Relaxed structures from a DFT study of the gas-phase protolysis Zn(C2H5)2 + N2H4 → Zn(NH2NH)(C2H5) + C2H6

They can include metastable forms and fragments. Learned potentials proposed many of the starting structures.

A free molecule (2 C, 8 H, 2 N and 1 Zn atoms, singlet), relaxed in ωB97X-D3(BJ):
13
pbc="F F F"
Zn 0.523 0.086 -0.352
C -0.575 -1.513 -0.338
H -0.181 -2.187 0.443
H -0.417 -2.048 -1.292
C -2.076 -1.273 -0.114
H -2.512 -0.633 -0.899
H -2.65 -2.217 -0.112
H -2.273 -0.775 0.85
N 1.56 1.579 -0.325
H 1.843 2.211 -1.059
N 2.026 1.942 0.972
H 1.691 2.865 1.23
H 3.041 1.962 0.995

The reactants' complex (4 C, 14 H, 2 N and 1 Zn atoms, singlet), relaxed in ωB97X-D3(BJ):
21
pbc="F F F"
Zn -0.113 0.873 0.146
C -1.6 0.472 1.402
H -2.53 0.246 0.842
H -1.841 1.392 1.964
C -1.309 -0.663 2.397
H -1.106 -1.625 1.889
H -0.422 -0.447 3.017
H -2.145 -0.854 3.094
C 1.254 1.927 -0.821
H 1.914 2.414 -0.08
H 0.748 2.764 -1.337
C 2.109 1.148 -1.832
H 2.678 0.334 -1.348
H 2.853 1.782 -2.348
H 1.491 0.686 -2.623
N 0.246 -1.291 -0.615
H 0.866 -1.249 -1.415
H 0.68 -1.861 0.105
N -1.016 -1.8 -1.038
H -1.04 -2.813 -0.994
H -1.718 -1.434 -0.404
